Relaxed crystal structures

Hf2VAl3 (P63/mmc), relaxed in r2SCAN:
{"group": "P6_3/mmc", "cell": {"a": 5.285, "c": 8.63}, "sites": [["Hf", "4f", "1/3", "2/3", 0.0553], ["V", "2a", 0, 0, 0], ["Al", "6h", 0.8311, 0.6622, 0.25]]}

Hf2VAl3 (P63/mmc), no spin, relaxed in r2SCAN:
{"group": "P6_3/mmc", "cell": {"a": 5.238, "c": 8.675}, "sites": [["Hf", "4f", "1/3", "2/3", 0.0499], ["V", "2a", 0, 0, 0], ["Al", "6h", 0.8335, 0.667, 0.25]]}

Hf2CuAl3 (P63/mmc), relaxed in r2SCAN:
{"group": "P6_3/mmc", "cell": {"a": 5.264, "c": 8.207}, "sites": [["Hf", "4f", "1/3", "2/3", 0.0673], ["Cu", "2a", 0, 0, 0], ["Al", "6h", 0.8312, 0.6624, 0.25]]}

HfZrAl4 (P-3m1), relaxed in r2SCAN:
{"group": "P-3m1", "cell": {"a": 5.256, "c": 8.689}, "sites": [["Hf", "2d", "1/3", "2/3", 0.0635], ["Zr", "2d", "1/3", "2/3", 0.435], ["Al", "1a", 0, 0, 0], ["Al", "1b", 0, 0, 0.5], ["Al", "6i", 0.8292, 0.6584, 0.2485]]}

MgHf2Al3 (P63/mmc), relaxed in PBE:
{"group": "P6_3/mmc", "cell": {"a": 5.375, "c": 8.728}, "sites": [["Hf", "4f", "1/3", "2/3", 0.0659], ["Mg", "2a", 0, 0, 0], ["Al", "6h", 0.8273, 0.6546, 0.25]]}

Hf4Mo3Al5 (P-6m2), relaxed in r2SCAN:
{"group": "P-6m2", "cell": {"a": 5.267, "c": 8.681}, "sites": [["Hf", "2h", "1/3", "2/3", 0.1852], ["Hf", "2i", "2/3", "1/3", 0.3147], ["Al", "2g", 0, 0, 0.2503], ["Mo", "3j", 0.8289, 0.1711, 0], ["Al", "3k", 0.1711, 0.8289, 0.5]]}

Hf4Cr3Al5 (P-6m2), relaxed in r2SCAN:
{"group": "P-6m2", "cell": {"a": 5.209, "c": 8.508}, "sites": [["Hf", "2h", "1/3", "2/3", 0.18], ["Hf", "2i", "2/3", "1/3", 0.3082], ["Al", "2g", 0, 0, 0.2378], ["Cr", "3j", 0.8229, 0.1771, 0], ["Al", "3k", 0.1703, 0.8297, 0.5]]}

HfVAl (R-3m), relaxed in r2SCAN:
{"group": "R-3m", "cell": {"a": 5.234, "c": 38.77}, "sites": [["Hf", "6c", 0, 0, 0.3201], ["Hf", "6c", 0, 0, 0.2362], ["Hf", "6c", 0, 0, 0.4574], ["V", "18h", 0.1777, 0.8223, 0.0558], ["Al", "3a", 0, 0, 0], ["Al", "6c", 0, 0, 0.1094], ["Al", "9d", 0.5, 0, 0.5]]}

HfVAl (R-3m), no spin, relaxed in r2SCAN:
{"group": "R-3m", "cell": {"a": 5.197, "c": 38.814}, "sites": [["Hf", "6c", 0, 0, 0.3196], ["Hf", "6c", 0, 0, 0.2367], ["Hf", "6c", 0, 0, 0.4575], ["V", "18h", 0.1796, 0.8204, 0.0559], ["Al", "3a", 0, 0, 0], ["Al", "6c", 0, 0, 0.1092], ["Al", "9d", 0.5, 0, 0.5]]}

ScHf2V3Al3 (R-3m), relaxed in r2SCAN:
{"group": "R-3m", "cell": {"a": 5.258, "c": 39.058}, "sites": [["Hf", "6c", 0, 0, 0.3202], ["Hf", "6c", 0, 0, 0.2369], ["Sc", "6c", 0, 0, 0.4579], ["V", "18h", 0.1763, 0.8237, 0.0553], ["Al", "3a", 0, 0, 0], ["Al", "6c", 0, 0, 0.1093], ["Al", "9d", 0.5, 0, 0.5]]}

Hf2NbV3Al3 (R-3m), relaxed in r2SCAN:
{"group": "R-3m", "cell": {"a": 5.145, "c": 38.46}, "sites": [["Nb", "6c", 0, 0, 0.3205], ["Hf", "6c", 0, 0, 0.2373], ["Hf", "6c", 0, 0, 0.4568], ["V", "18h", 0.1766, 0.8234, 0.0545], ["Al", "3a", 0, 0, 0], ["Al", "6c", 0, 0, 0.1086], ["Al", "9d", 0.5, 0, 0.5]]}

Hf2Zr2Al3 (P6/mmm), relaxed in PBE:
{"group": "P6/mmm", "cell": {"a": 5.392, "c": 5.444}, "sites": [["Hf", "2e", 0, 0, 0.2571], ["Zr", "2d", "1/3", "2/3", 0.5], ["Al", "3f", 0.5, 0, 0]]}

Hf2ZrV3Al3 (R-3m), relaxed in r2SCAN:
{"group": "R-3m", "cell": {"a": 5.245, "c": 38.968}, "sites": [["Hf", "6c", 0, 0, 0.3201], ["Hf", "6c", 0, 0, 0.2368], ["Zr", "6c", 0, 0, 0.4578], ["V", "18h", 0.1773, 0.8227, 0.0554], ["Al", "3a", 0, 0, 0], ["Al", "6c", 0, 0, 0.1092], ["Al", "9d", 0.5, 0, 0.5]]}

HfVAl (Cmcm), relaxed in PBE:
{"group": "Cmcm", "cell": {"a": 5.064, "b": 9.319, "c": 8.678}, "sites": [["Hf", "8f", 0, 0.341, 0.0639], ["Al", "4a", 0, 0, 0], ["Al", "4c", 0, 0.8298, 0.25], ["V", "8g", 0.272, 0.0808, 0.25]]}

HfVAl (Cm), relaxed in r2SCAN:
{"group": "Cm", "cell": {"a": 9.139, "b": 5.24, "c": 13.28, "beta": 103.53}, "sites": [["Hf", "2a", 0.3201, 0, 0.96], ["Hf", "2a", 0.6784, 0, 0.0437], ["Hf", "2a", 0.2345, 0, 0.7127], ["Hf", "2a", 0.7632, 0, 0.2912], ["Hf", "2a", 0.4554, 0, 0.3746], ["Hf", "2a", 0.5397, 0, 0.6272], ["V", "2a", 0.2325, 0, 0.1713], ["V", "4b", 0.9672, 0.2662, 0.1658], ["V", "4b", 0.0268, 0.2748, 0.835], ["V", "2a", -0.0016, 0, 0.4988], ["Al", "2a", 0.0063, 0, 0.0017], ["Al", "2a", 0.1053, 0, 0.3306], ["Al", "2a", 0.9023, 0, 0.6713], ["Al", "2a", 0.7764, 0, 0.8331], ["Al", "4b", 0.2491, 0.2505, 0.5025]]}
